Relaxed structures from a DFT study of these cases:
- a 2-atom Ag cluster on Cu(100)
- a single Ag adatom on Cu(100)
- a 3-atom Ag cluster on Cu(100)
- a 4-atom Ag cluster on Cu(100)
- a 5-atom Ag cluster on Cu(100)
- a 6-atom Ag cluster on Cu(100)

They can include metastable forms and reference structures, such as a clean host or a free molecule. Learned potentials proposed many of the starting structures, and made any amorphous part.

A slab (Ag5Cu80), relaxed in r2SCAN+rVV10 with the first 32 atoms held:
85
Lattice="10.0709 0 0 0 10.0709 0 0 0 25.6" pbc="T T F"
Cu 0 0 2
Cu 2.518 0 2
Cu 5.035 0 2
Cu 7.553 0 2
Cu 0 2.518 2
Cu 2.518 2.518 2
Cu 5.035 2.518 2
Cu 7.553 2.518 2
Cu 0 5.035 2
Cu 2.518 5.035 2
Cu 5.035 5.035 2
Cu 7.553 5.035 2
Cu 0 7.553 2
Cu 2.518 7.553 2
Cu 5.035 7.553 2
Cu 7.553 7.553 2
Cu 1.259 1.259 3.78
Cu 3.777 1.259 3.78
Cu 6.294 1.259 3.78
Cu 8.812 1.259 3.78
Cu 1.259 3.777 3.78
Cu 3.777 3.777 3.78
Cu 6.294 3.777 3.78
Cu 8.812 3.777 3.78
Cu 1.259 6.294 3.78
Cu 3.777 6.294 3.78
Cu 6.294 6.294 3.78
Cu 8.812 6.294 3.78
Cu 1.259 8.812 3.78
Cu 3.777 8.812 3.78
Cu 6.294 8.812 3.78
Cu 8.812 8.812 3.78
Cu 0 0 5.559
Cu 2.516 0 5.556
Cu 5.035 0 5.552
Cu 7.555 0 5.556
Cu 0 2.516 5.556
Cu 2.522 2.522 5.572
Cu 5.035 2.521 5.572
Cu 7.549 2.522 5.572
Cu 0 5.035 5.552
Cu 2.521 5.035 5.572
Cu 5.035 5.035 5.568
Cu 7.55 5.035 5.572
Cu 2.522 7.549 5.572
Cu 5.035 7.55 5.572
Cu 7.549 7.549 5.572
Cu 0 7.555 5.556
Cu 1.256 1.255 7.344
Cu 3.779 1.256 7.342
Cu 6.292 1.256 7.342
Cu 8.816 1.255 7.344
Cu 1.256 3.779 7.342
Cu 8.815 3.779 7.342
Cu 1.256 6.292 7.342
Cu 8.815 6.292 7.342
Cu 1.255 8.816 7.344
Cu 3.779 8.815 7.342
Cu 6.292 8.815 7.342
Cu 8.816 8.816 7.344
Cu 3.785 3.785 7.371
Cu 6.286 3.785 7.371
Cu 3.785 6.286 7.371
Cu 6.286 6.286 7.371
Cu 0 0 9.08
Cu 2.521 0 9.082
Cu 5.035 0 9.091
Cu 7.55 0 9.082
Cu 0 2.521 9.082
Cu 2.483 2.483 9.073
Cu 5.036 2.458 9.12
Cu 7.588 2.483 9.073
Cu 0 5.035 9.091
Cu 2.458 5.036 9.12
Cu 7.613 5.036 9.12
Cu 0 7.55 9.082
Cu 2.483 7.588 9.073
Cu 5.035 7.613 9.12
Cu 7.588 7.588 9.073
Cu 5.035 5.036 9.18
Ag 3.631 3.631 11.033
Ag 6.44 3.631 11.033
Ag 3.631 6.441 11.033
Ag 6.44 6.441 11.033
Ag 5.036 5.036 12.948

A slab (Ag5Cu80), relaxed in RPBE with the first 32 atoms held:
85
Lattice="10.3891 0 0 0 10.3891 0 0 0 26.409" pbc="T T F"
Cu 0 0 2.063
Cu 2.598 0 2.063
Cu 5.194 0 2.063
Cu 7.792 0 2.063
Cu 0 2.598 2.063
Cu 2.598 2.598 2.063
Cu 5.194 2.598 2.063
Cu 7.792 2.598 2.063
Cu 0 5.194 2.063
Cu 2.598 5.194 2.063
Cu 5.194 5.194 2.063
Cu 7.792 5.194 2.063
Cu 0 7.792 2.063
Cu 2.598 7.792 2.063
Cu 5.194 7.792 2.063
Cu 7.792 7.792 2.063
Cu 1.299 1.299 3.9
Cu 3.896 1.299 3.9
Cu 6.493 1.299 3.9
Cu 9.091 1.299 3.9
Cu 1.299 3.896 3.9
Cu 3.896 3.896 3.9
Cu 6.493 3.896 3.9
Cu 9.091 3.896 3.9
Cu 1.299 6.493 3.9
Cu 3.896 6.493 3.9
Cu 6.493 6.493 3.9
Cu 9.091 6.493 3.9
Cu 1.299 9.091 3.9
Cu 3.896 9.091 3.9
Cu 6.493 9.091 3.9
Cu 9.091 9.091 3.9
Cu 2.592 0.003 5.732
Cu 5.196 0.001 5.729
Cu 7.8 -0.001 5.738
Cu 2.592 2.595 5.737
Cu 5.196 2.596 5.729
Cu 7.799 2.591 5.744
Cu 10.383 2.589 5.745
Cu 2.595 5.192 5.73
Cu 5.198 5.195 5.729
Cu 7.797 5.198 5.735
Cu 10.383 5.199 5.733
Cu 2.59 7.796 5.736
Cu 5.199 7.793 5.733
Cu 7.803 7.796 5.742
Cu 10.384 7.797 5.743
Cu 10.385 10.386 5.733
Cu 1.281 1.285 7.587
Cu 3.889 1.293 7.564
Cu 6.504 1.287 7.57
Cu 9.099 1.267 7.616
Cu 1.288 3.886 7.572
Cu 3.892 3.897 7.563
Cu 6.495 3.897 7.562
Cu 9.097 3.888 7.573
Cu 1.291 6.497 7.563
Cu 3.905 6.495 7.561
Cu 6.502 6.503 7.577
Cu 9.087 6.516 7.598
Cu 1.283 9.109 7.583
Cu 3.891 9.098 7.554
Cu 6.511 9.094 7.563
Cu 9.101 9.103 7.62
Cu 5.171 0.019 9.347
Cu 2.62 2.625 9.348
Cu 5.191 2.601 9.329
Cu 0 5.193 9.347
Cu 2.595 5.196 9.331
Cu 5.195 5.192 9.332
Cu 7.794 5.186 9.344
Cu 2.629 7.761 9.329
Cu 2.645 0.006 9.402
Cu 7.761 2.627 9.352
Cu 10.381 2.64 9.422
Cu 0.033 7.746 9.417
Cu 5.172 7.784 9.357
Cu 7.765 7.758 9.43
Cu 7.748 0.001 9.453
Cu 0.026 10.385 9.509
Ag 1.422 1.43 11.395
Ag 8.938 1.431 11.41
Ag 1.545 8.953 11.408
Ag 6.295 9.116 11.371
Ag 9.102 8.946 11.454

A slab (Ag5Cu80), relaxed in PBEsol with the first 32 atoms held:
85
Lattice="10.08 0 0 0 10.08 0 0 0 25.623" pbc="T T F"
Cu 0 0 2.002
Cu 2.52 0 2.002
Cu 5.04 0 2.002
Cu 7.56 0 2.002
Cu 0 2.52 2.002
Cu 2.52 2.52 2.002
Cu 5.04 2.52 2.002
Cu 7.56 2.52 2.002
Cu 0 5.04 2.002
Cu 2.52 5.04 2.002
Cu 5.04 5.04 2.002
Cu 7.56 5.04 2.002
Cu 0 7.56 2.002
Cu 2.52 7.56 2.002
Cu 5.04 7.56 2.002
Cu 7.56 7.56 2.002
Cu 1.26 1.26 3.783
Cu 3.78 1.26 3.783
Cu 6.3 1.26 3.783
Cu 8.82 1.26 3.783
Cu 1.26 3.78 3.783
Cu 3.78 3.78 3.783
Cu 6.3 3.78 3.783
Cu 8.82 3.78 3.783
Cu 1.26 6.3 3.783
Cu 3.78 6.3 3.783
Cu 6.3 6.3 3.783
Cu 8.82 6.3 3.783
Cu 1.26 8.82 3.783
Cu 3.78 8.82 3.783
Cu 6.3 8.82 3.783
Cu 8.82 8.82 3.783
Cu 2.515 0.002 5.564
Cu 5.041 0.001 5.56
Cu 7.567 -0.001 5.569
Cu 2.514 2.519 5.568
Cu 5.04 2.521 5.559
Cu 7.566 2.516 5.572
Cu 10.075 2.513 5.575
Cu 2.519 5.037 5.561
Cu 5.043 5.041 5.559
Cu 7.563 5.042 5.564
Cu 10.075 5.042 5.563
Cu 2.515 7.563 5.567
Cu 5.044 7.561 5.563
Cu 7.569 7.563 5.571
Cu 10.077 7.563 5.573
Cu 10.077 10.077 5.565
Cu 3.773 1.262 7.339
Cu 6.304 1.256 7.342
Cu 3.777 3.783 7.343
Cu 6.298 3.785 7.341
Cu 8.823 3.776 7.35
Cu 1.257 6.297 7.339
Cu 3.79 6.299 7.338
Cu 3.779 8.826 7.334
Cu 6.311 8.82 7.341
Cu 8.827 1.237 7.383
Cu 1.247 1.251 7.365
Cu 1.251 3.772 7.352
Cu 6.306 6.307 7.354
Cu 8.817 6.312 7.368
Cu 1.252 8.832 7.36
Cu 8.83 8.825 7.386
Cu 2.574 0.005 9.123
Cu 5.012 0.031 9.074
Cu 7.52 0.004 9.14
Cu 5.035 2.528 9.067
Cu 2.544 2.55 9.082
Cu 7.523 2.554 9.08
Cu 10.064 2.568 9.143
Cu 0 5.037 9.085
Cu 2.518 5.04 9.07
Cu 5.041 5.041 9.069
Cu 7.563 5.031 9.079
Cu 0.032 7.502 9.127
Cu 2.56 7.522 9.061
Cu 7.537 7.516 9.145
Cu 5.019 7.552 9.093
Cu 0.021 10.073 9.198
Ag 8.666 1.349 11.033
Ag 1.353 1.367 11.018
Ag 1.462 8.691 11.021
Ag 6.155 8.875 10.987
Ag 8.839 8.675 11.077

A slab (Ag5Cu80), relaxed in RPBE with the first 32 atoms held:
85
Lattice="10.3891 0 0 0 10.3891 0 0 0 26.409" pbc="T T F"
Cu 0 0 2.063
Cu 2.598 0 2.063
Cu 5.194 0 2.063
Cu 7.792 0 2.063
Cu 0 2.598 2.063
Cu 2.598 2.598 2.063
Cu 5.194 2.598 2.063
Cu 7.792 2.598 2.063
Cu 0 5.194 2.063
Cu 2.598 5.194 2.063
Cu 5.194 5.194 2.063
Cu 7.792 5.194 2.063
Cu 0 7.792 2.063
Cu 2.598 7.792 2.063
Cu 5.194 7.792 2.063
Cu 7.792 7.792 2.063
Cu 1.299 1.299 3.9
Cu 3.896 1.299 3.9
Cu 6.493 1.299 3.9
Cu 9.091 1.299 3.9
Cu 1.299 3.896 3.9
Cu 3.896 3.896 3.9
Cu 6.493 3.896 3.9
Cu 9.091 3.896 3.9
Cu 1.299 6.493 3.9
Cu 3.896 6.493 3.9
Cu 6.493 6.493 3.9
Cu 9.091 6.493 3.9
Cu 1.299 9.091 3.9
Cu 3.896 9.091 3.9
Cu 6.493 9.091 3.9
Cu 9.091 9.091 3.9
Cu 0 0 5.733
Cu 2.598 0 5.728
Cu 5.195 0 5.724
Cu 7.792 0 5.728
Cu 0 2.598 5.728
Cu 2.601 2.601 5.743
Cu 5.195 2.6 5.743
Cu 7.788 2.601 5.743
Cu 0 5.195 5.724
Cu 2.6 5.195 5.743
Cu 5.195 5.195 5.737
Cu 7.789 5.195 5.743
Cu 0 7.792 5.728
Cu 2.601 7.788 5.743
Cu 5.195 7.789 5.743
Cu 7.788 7.788 5.743
Cu 1.299 1.299 7.569
Cu 3.901 1.301 7.567
Cu 6.488 1.301 7.567
Cu 9.09 1.299 7.569
Cu 1.301 3.901 7.567
Cu 3.908 3.909 7.595
Cu 6.481 3.909 7.595
Cu 9.088 3.901 7.567
Cu 1.301 6.488 7.567
Cu 3.909 6.481 7.595
Cu 6.481 6.481 7.595
Cu 9.088 6.488 7.567
Cu 1.299 9.09 7.569
Cu 3.901 9.088 7.567
Cu 6.488 9.088 7.567
Cu 9.09 9.09 7.569
Cu 0 0 9.343
Cu 2.601 0 9.342
Cu 5.195 0 9.348
Cu 7.788 0 9.342
Cu 0 2.601 9.342
Cu 0 5.195 9.348
Cu 0 7.788 9.342
Cu 5.195 2.546 9.405
Cu 2.57 2.57 9.353
Cu 7.819 2.57 9.353
Cu 2.546 5.195 9.406
Cu 7.844 5.195 9.406
Cu 2.57 7.819 9.353
Cu 5.195 7.844 9.406
Cu 7.819 7.819 9.353
Cu 5.195 5.195 9.472
Ag 3.75 3.75 11.398
Ag 6.639 3.75 11.398
Ag 3.75 6.639 11.398
Ag 6.639 6.639 11.398
Ag 5.195 5.195 13.405

A slab (Ag5Cu80), relaxed in PBEsol with the first 32 atoms held:
85
Lattice="10.08 0 0 0 10.08 0 0 0 25.623" pbc="T T F"
Cu 0 0 2.002
Cu 2.52 0 2.002
Cu 5.04 0 2.002
Cu 7.56 0 2.002
Cu 0 2.52 2.002
Cu 2.52 2.52 2.002
Cu 5.04 2.52 2.002
Cu 7.56 2.52 2.002
Cu 0 5.04 2.002
Cu 2.52 5.04 2.002
Cu 5.04 5.04 2.002
Cu 7.56 5.04 2.002
Cu 0 7.56 2.002
Cu 2.52 7.56 2.002
Cu 5.04 7.56 2.002
Cu 7.56 7.56 2.002
Cu 1.26 1.26 3.783
Cu 3.78 1.26 3.783
Cu 6.3 1.26 3.783
Cu 8.82 1.26 3.783
Cu 1.26 3.78 3.783
Cu 3.78 3.78 3.783
Cu 6.3 3.78 3.783
Cu 8.82 3.78 3.783
Cu 1.26 6.3 3.783
Cu 3.78 6.3 3.783
Cu 6.3 6.3 3.783
Cu 8.82 6.3 3.783
Cu 1.26 8.82 3.783
Cu 3.78 8.82 3.783
Cu 6.3 8.82 3.783
Cu 8.82 8.82 3.783
Cu 0 0 5.562
Cu 2.519 0 5.559
Cu 5.04 0 5.556
Cu 7.561 0 5.559
Cu 0 2.519 5.559
Cu 2.524 2.524 5.574
Cu 5.04 2.524 5.574
Cu 7.556 2.524 5.574
Cu 0 5.04 5.556
Cu 2.524 5.04 5.574
Cu 5.04 5.04 5.57
Cu 7.556 5.04 5.574
Cu 0 7.561 5.559
Cu 2.524 7.556 5.574
Cu 5.04 7.557 5.574
Cu 7.556 7.556 5.574
Cu 1.258 1.258 7.346
Cu 3.783 1.258 7.345
Cu 6.297 1.258 7.345
Cu 8.822 1.258 7.346
Cu 1.258 3.783 7.345
Cu 8.822 3.783 7.345
Cu 1.258 6.297 7.345
Cu 8.822 6.297 7.345
Cu 1.258 8.822 7.346
Cu 3.783 8.822 7.345
Cu 6.297 8.822 7.345
Cu 8.822 8.822 7.346
Cu 3.788 3.788 7.373
Cu 6.292 3.788 7.373
Cu 3.788 6.292 7.373
Cu 6.292 6.292 7.373
Cu 0 0 9.077
Cu 2.524 0 9.079
Cu 5.04 0 9.088
Cu 7.556 0 9.079
Cu 0 2.524 9.079
Cu 2.487 2.487 9.079
Cu 5.04 2.461 9.123
Cu 7.593 2.487 9.079
Cu 0 5.04 9.088
Cu 2.461 5.04 9.124
Cu 7.619 5.04 9.123
Cu 0 7.556 9.079
Cu 2.487 7.593 9.079
Cu 5.04 7.619 9.123
Cu 7.593 7.593 9.079
Cu 5.04 5.04 9.177
Ag 3.646 3.646 11.02
Ag 6.434 3.646 11.02
Ag 3.646 6.434 11.02
Ag 6.434 6.434 11.02
Ag 5.04 5.04 12.924

A slab (Ag6Cu80), relaxed in r2SCAN+rVV10 with the first 32 atoms held:
86
Lattice="10.0709 0 0 0 10.0709 0 0 0 25.6" pbc="T T F"
Cu 0 0 2
Cu 2.518 0 2
Cu 5.035 0 2
Cu 7.553 0 2
Cu 0 2.518 2
Cu 2.518 2.518 2
Cu 5.035 2.518 2
Cu 7.553 2.518 2
Cu 0 5.035 2
Cu 2.518 5.035 2
Cu 5.035 5.035 2
Cu 7.553 5.035 2
Cu 0 7.553 2
Cu 2.518 7.553 2
Cu 5.035 7.553 2
Cu 7.553 7.553 2
Cu 1.259 1.259 3.78
Cu 3.777 1.259 3.78
Cu 6.294 1.259 3.78
Cu 8.812 1.259 3.78
Cu 1.259 3.777 3.78
Cu 3.777 3.777 3.78
Cu 6.294 3.777 3.78
Cu 8.812 3.777 3.78
Cu 1.259 6.294 3.78
Cu 3.777 6.294 3.78
Cu 6.294 6.294 3.78
Cu 8.812 6.294 3.78
Cu 1.259 8.812 3.78
Cu 3.777 8.812 3.78
Cu 6.294 8.812 3.78
Cu 8.812 8.812 3.78
Cu 0.008 0 5.56
Cu 2.51 0 5.56
Cu 5.029 0 5.55
Cu 7.559 0 5.55
Cu 0.009 2.526 5.575
Cu 2.508 2.526 5.575
Cu 5.029 2.521 5.561
Cu 7.56 2.521 5.561
Cu 0.01 5.036 5.569
Cu 2.507 5.036 5.569
Cu 5.03 5.036 5.557
Cu 7.558 5.036 5.557
Cu 0.009 7.545 5.575
Cu 2.508 7.545 5.575
Cu 5.029 7.55 5.561
Cu 7.56 7.551 5.561
Cu 3.768 1.258 7.338
Cu 6.294 1.251 7.321
Cu 8.821 1.259 7.338
Cu 6.294 3.782 7.327
Cu 6.294 6.289 7.327
Cu 3.768 8.812 7.339
Cu 6.294 8.82 7.321
Cu 8.821 8.812 7.339
Cu 1.259 1.271 7.364
Cu 1.259 3.797 7.412
Cu 3.764 3.787 7.352
Cu 8.825 3.787 7.352
Cu 1.259 6.275 7.412
Cu 3.763 6.284 7.352
Cu 8.825 6.284 7.352
Cu 1.259 8.799 7.365
Cu 0.001 0 9.088
Cu 2.517 0 9.088
Cu 5.035 0 9.065
Cu 7.554 0 9.065
Cu 2.545 2.469 9.137
Cu 5.068 2.481 9.054
Cu 7.521 2.481 9.054
Cu 10.044 2.469 9.136
Cu 5.082 5.035 9.104
Cu 7.506 5.036 9.104
Cu 2.545 7.602 9.139
Cu 5.067 7.59 9.054
Cu 7.522 7.59 9.054
Cu 10.044 7.602 9.139
Cu 2.56 5.036 9.215
Cu 10.028 5.036 9.215
Ag 3.997 3.647 11.045
Ag 8.592 3.647 11.045
Ag 4.001 6.424 11.049
Ag 8.588 6.424 11.049
Ag 1.259 3.63 11.105
Ag 1.259 6.437 11.104

A slab (Ag6Cu80), relaxed in r2SCAN+rVV10 with the first 32 atoms held:
86
Lattice="10.0709 0 0 0 10.0709 0 0 0 25.6" pbc="T T F"
Cu 0 0 2
Cu 2.518 0 2
Cu 5.035 0 2
Cu 7.553 0 2
Cu 0 2.518 2
Cu 2.518 2.518 2
Cu 5.035 2.518 2
Cu 7.553 2.518 2
Cu 0 5.035 2
Cu 2.518 5.035 2
Cu 5.035 5.035 2
Cu 7.553 5.035 2
Cu 0 7.553 2
Cu 2.518 7.553 2
Cu 5.035 7.553 2
Cu 7.553 7.553 2
Cu 1.259 1.259 3.78
Cu 3.777 1.259 3.78
Cu 6.294 1.259 3.78
Cu 8.812 1.259 3.78
Cu 1.259 3.777 3.78
Cu 3.777 3.777 3.78
Cu 6.294 3.777 3.78
Cu 8.812 3.777 3.78
Cu 1.259 6.294 3.78
Cu 3.777 6.294 3.78
Cu 6.294 6.294 3.78
Cu 8.812 6.294 3.78
Cu 1.259 8.812 3.78
Cu 3.777 8.812 3.78
Cu 6.294 8.812 3.78
Cu 8.812 8.812 3.78
Cu 7.55 0.003 5.562
Cu 0.001 2.52 5.567
Cu 2.517 2.519 5.569
Cu 5.025 2.521 5.565
Cu 7.554 2.52 5.557
Cu 0.004 5.035 5.565
Cu 2.523 5.029 5.565
Cu 5.032 5.037 5.565
Cu 7.557 5.039 5.559
Cu 2.52 7.547 5.571
Cu 0.01 7.556 5.568
Cu 5.029 7.551 5.567
Cu 7.557 7.561 5.555
Cu 2.518 10.066 5.559
Cu 5.032 10.069 5.565
Cu 10.067 10.067 5.561
Cu 1.253 1.25 7.335
Cu 6.292 1.267 7.343
Cu 6.295 3.777 7.33
Cu 8.812 3.777 7.346
Cu 6.295 6.305 7.327
Cu 8.832 6.307 7.331
Cu 6.295 8.823 7.347
Cu 3.772 1.258 7.351
Cu 8.79 1.264 7.354
Cu 1.267 3.786 7.359
Cu 3.768 3.777 7.379
Cu 1.28 6.278 7.373
Cu 3.768 6.273 7.375
Cu 1.266 8.797 7.358
Cu 3.774 8.801 7.355
Cu 8.806 8.827 7.358
Cu 7.591 5.094 9.047
Cu 7.545 0.005 9.123
Cu 10.067 0.001 9.081
Cu 2.481 2.449 9.119
Cu 5.04 2.505 9.094
Cu 7.577 2.546 9.149
Cu 10.038 2.481 9.069
Cu 5.087 5.043 9.106
Cu 10.028 5.039 9.13
Cu 5.073 7.573 9.095
Cu 7.559 7.569 9.079
Cu 10.051 7.581 9.087
Cu 5.007 10.042 9.101
Cu 2.505 10.056 9.087
Cu 2.52 5 9.219
Cu 2.547 7.581 9.153
Ag 6.182 1.268 11.014
Ag 1.082 3.641 11.047
Ag 1.173 6.411 11.043
Ag 3.821 3.478 11.133
Ag 6.483 4.03 11.069
Ag 3.964 6.287 11.061

A slab (Ag6Cu80), relaxed in r2SCAN+rVV10 with the first 32 atoms held:
86
Lattice="10.0709 0 0 0 10.0709 0 0 0 25.6" pbc="T T F"
Cu 0 0 2
Cu 2.518 0 2
Cu 5.035 0 2
Cu 7.553 0 2
Cu 0 2.518 2
Cu 2.518 2.518 2
Cu 5.035 2.518 2
Cu 7.553 2.518 2
Cu 0 5.035 2
Cu 2.518 5.035 2
Cu 5.035 5.035 2
Cu 7.553 5.035 2
Cu 0 7.553 2
Cu 2.518 7.553 2
Cu 5.035 7.553 2
Cu 7.553 7.553 2
Cu 1.259 1.259 3.78
Cu 3.777 1.259 3.78
Cu 6.294 1.259 3.78
Cu 8.812 1.259 3.78
Cu 1.259 3.777 3.78
Cu 3.777 3.777 3.78
Cu 6.294 3.777 3.78
Cu 8.812 3.777 3.78
Cu 1.259 6.294 3.78
Cu 3.777 6.294 3.78
Cu 6.294 6.294 3.78
Cu 8.812 6.294 3.78
Cu 1.259 8.812 3.78
Cu 3.777 8.812 3.78
Cu 6.294 8.812 3.78
Cu 8.812 8.812 3.78
Cu 2.513 0.003 5.565
Cu 5.037 0.001 5.552
Cu 2.513 2.519 5.568
Cu 5.037 2.522 5.554
Cu 7.559 2.514 5.572
Cu 10.065 2.511 5.578
Cu 2.519 5.034 5.555
Cu 5.04 5.037 5.559
Cu 7.554 5.037 5.56
Cu 10.066 5.037 5.559
Cu 2.514 7.556 5.565
Cu 5.039 7.551 5.556
Cu 7.56 7.553 5.569
Cu 10.067 7.556 5.575
Cu 7.56 10.069 5.57
Cu 10.067 10.068 5.57
Cu 3.777 1.264 7.331
Cu 6.295 1.255 7.339
Cu 1.252 3.777 7.347
Cu 3.778 3.785 7.341
Cu 6.295 3.78 7.345
Cu 8.813 3.776 7.349
Cu 1.258 6.287 7.335
Cu 3.786 6.295 7.339
Cu 3.78 8.816 7.327
Cu 6.298 8.81 7.334
Cu 8.814 1.237 7.387
Cu 1.249 1.254 7.364
Cu 6.299 6.299 7.354
Cu 8.806 6.299 7.366
Cu 1.254 8.82 7.358
Cu 8.814 8.81 7.386
Cu 2.572 0.008 9.11
Cu 5.005 0.033 9.074
Cu 5.033 2.527 9.076
Cu 7.521 2.543 9.088
Cu 2.547 2.554 9.07
Cu 10.058 2.565 9.133
Cu 0.001 5.032 9.095
Cu 2.516 5.04 9.079
Cu 5.037 5.039 9.079
Cu 7.557 5.022 9.092
Cu 0.033 7.495 9.117
Cu 2.554 7.522 9.064
Cu 5.01 7.545 9.096
Cu 7.523 7.507 9.144
Cu 7.508 10.067 9.139
Cu 0.021 10.061 9.176
Ag 1.399 1.411 11.033
Ag 6.115 8.868 11.013
Ag 8.648 1.344 11.062
Ag 8.806 8.599 11.105
Ag 1.485 8.675 11.051
Ag 0.071 0.014 12.983

A slab (Ag6Cu80), relaxed in RPBE with the first 32 atoms held:
86
Lattice="10.3891 0 0 0 10.3891 0 0 0 26.409" pbc="T T F"
Cu 0 0 2.063
Cu 2.598 0 2.063
Cu 5.194 0 2.063
Cu 7.792 0 2.063
Cu 0 2.598 2.063
Cu 2.598 2.598 2.063
Cu 5.194 2.598 2.063
Cu 7.792 2.598 2.063
Cu 0 5.194 2.063
Cu 2.598 5.194 2.063
Cu 5.194 5.194 2.063
Cu 7.792 5.194 2.063
Cu 0 7.792 2.063
Cu 2.598 7.792 2.063
Cu 5.194 7.792 2.063
Cu 7.792 7.792 2.063
Cu 1.299 1.299 3.9
Cu 3.896 1.299 3.9
Cu 6.493 1.299 3.9
Cu 9.091 1.299 3.9
Cu 1.299 3.896 3.9
Cu 3.896 3.896 3.9
Cu 6.493 3.896 3.9
Cu 9.091 3.896 3.9
Cu 1.299 6.493 3.9
Cu 3.896 6.493 3.9
Cu 6.493 6.493 3.9
Cu 9.091 6.493 3.9
Cu 1.299 9.091 3.9
Cu 3.896 9.091 3.9
Cu 6.493 9.091 3.9
Cu 9.091 9.091 3.9
Cu 0.008 0 5.733
Cu 2.59 0 5.733
Cu 5.188 0 5.723
Cu 7.798 0 5.723
Cu 0.01 2.606 5.748
Cu 2.588 2.606 5.748
Cu 5.188 2.6 5.734
Cu 7.798 2.6 5.734
Cu 0.011 5.195 5.742
Cu 2.587 5.195 5.742
Cu 5.189 5.195 5.73
Cu 7.797 5.195 5.729
Cu 0.01 7.783 5.748
Cu 2.588 7.783 5.748
Cu 5.188 7.789 5.734
Cu 7.799 7.789 5.734
Cu 6.493 1.291 7.548
Cu 6.493 9.098 7.549
Cu 1.299 1.311 7.593
Cu 3.887 1.298 7.566
Cu 9.1 1.298 7.566
Cu 1.299 3.917 7.642
Cu 3.883 3.907 7.58
Cu 6.493 3.902 7.554
Cu 9.104 3.907 7.58
Cu 1.299 6.473 7.643
Cu 3.882 6.483 7.58
Cu 6.493 6.487 7.554
Cu 9.104 6.483 7.58
Cu 1.299 9.078 7.594
Cu 3.887 9.091 7.567
Cu 9.1 9.091 7.567
Cu 5.194 0 9.34
Cu 7.792 0 9.34
Cu 5.228 2.559 9.328
Cu 7.759 2.56 9.328
Cu 5.227 7.83 9.329
Cu 7.759 7.83 9.329
Cu 0.001 0 9.363
Cu 2.597 0 9.363
Cu 2.625 2.547 9.414
Cu 10.362 2.547 9.414
Cu 5.243 5.195 9.38
Cu 7.744 5.195 9.38
Cu 2.626 7.842 9.416
Cu 10.361 7.842 9.416
Cu 2.641 5.195 9.495
Cu 10.345 5.195 9.495
Ag 1.299 3.745 11.444
Ag 4.123 3.762 11.383
Ag 8.863 3.763 11.383
Ag 1.299 6.64 11.444
Ag 4.128 6.627 11.386
Ag 8.859 6.627 11.386

A slab (Ag6Cu80), relaxed in PBEsol with the first 32 atoms held:
86
Lattice="10.08 0 0 0 10.08 0 0 0 25.623" pbc="T T F"
Cu 0 0 2.002
Cu 2.52 0 2.002
Cu 5.04 0 2.002
Cu 7.56 0 2.002
Cu 0 2.52 2.002
Cu 2.52 2.52 2.002
Cu 5.04 2.52 2.002
Cu 7.56 2.52 2.002
Cu 0 5.04 2.002
Cu 2.52 5.04 2.002
Cu 5.04 5.04 2.002
Cu 7.56 5.04 2.002
Cu 0 7.56 2.002
Cu 2.52 7.56 2.002
Cu 5.04 7.56 2.002
Cu 7.56 7.56 2.002
Cu 1.26 1.26 3.783
Cu 3.78 1.26 3.783
Cu 6.3 1.26 3.783
Cu 8.82 1.26 3.783
Cu 1.26 3.78 3.783
Cu 3.78 3.78 3.783
Cu 6.3 3.78 3.783
Cu 8.82 3.78 3.783
Cu 1.26 6.3 3.783
Cu 3.78 6.3 3.783
Cu 6.3 6.3 3.783
Cu 8.82 6.3 3.783
Cu 1.26 8.82 3.783
Cu 3.78 8.82 3.783
Cu 6.3 8.82 3.783
Cu 8.82 8.82 3.783
Cu 0.006 0 5.563
Cu 2.514 0 5.563
Cu 5.035 0 5.554
Cu 7.565 0 5.554
Cu 0.008 2.528 5.576
Cu 2.512 2.529 5.576
Cu 5.035 2.523 5.564
Cu 7.565 2.523 5.564
Cu 0.009 5.04 5.571
Cu 2.511 5.04 5.571
Cu 5.036 5.04 5.561
Cu 7.564 5.04 5.56
Cu 0.008 7.552 5.576
Cu 2.512 7.552 5.576
Cu 5.035 7.557 5.564
Cu 7.565 7.557 5.564
Cu 3.773 1.261 7.342
Cu 6.3 1.254 7.327
Cu 8.827 1.261 7.342
Cu 6.3 3.785 7.335
Cu 6.3 6.295 7.334
Cu 3.773 8.819 7.341
Cu 6.3 8.826 7.327
Cu 8.827 8.819 7.341
Cu 1.26 1.272 7.363
Cu 1.26 3.799 7.408
Cu 3.769 3.79 7.355
Cu 8.831 3.79 7.355
Cu 1.26 6.282 7.408
Cu 3.769 6.29 7.355
Cu 8.831 6.29 7.355
Cu 1.26 8.809 7.363
Cu 0.001 0 9.084
Cu 2.519 0 9.084
Cu 5.039 0 9.066
Cu 7.561 0 9.066
Cu 2.543 2.468 9.136
Cu 5.072 2.484 9.062
Cu 7.529 2.484 9.062
Cu 10.057 2.468 9.136
Cu 5.088 5.04 9.11
Cu 7.512 5.04 9.11
Cu 2.543 7.612 9.136
Cu 5.072 7.596 9.062
Cu 7.528 7.596 9.062
Cu 10.057 7.612 9.136
Cu 2.557 5.041 9.205
Cu 10.043 5.04 9.205
Ag 3.967 3.661 11.023
Ag 8.634 3.661 11.024
Ag 3.969 6.42 11.024
Ag 8.631 6.42 11.024
Ag 1.26 3.647 11.09
Ag 1.26 6.434 11.09
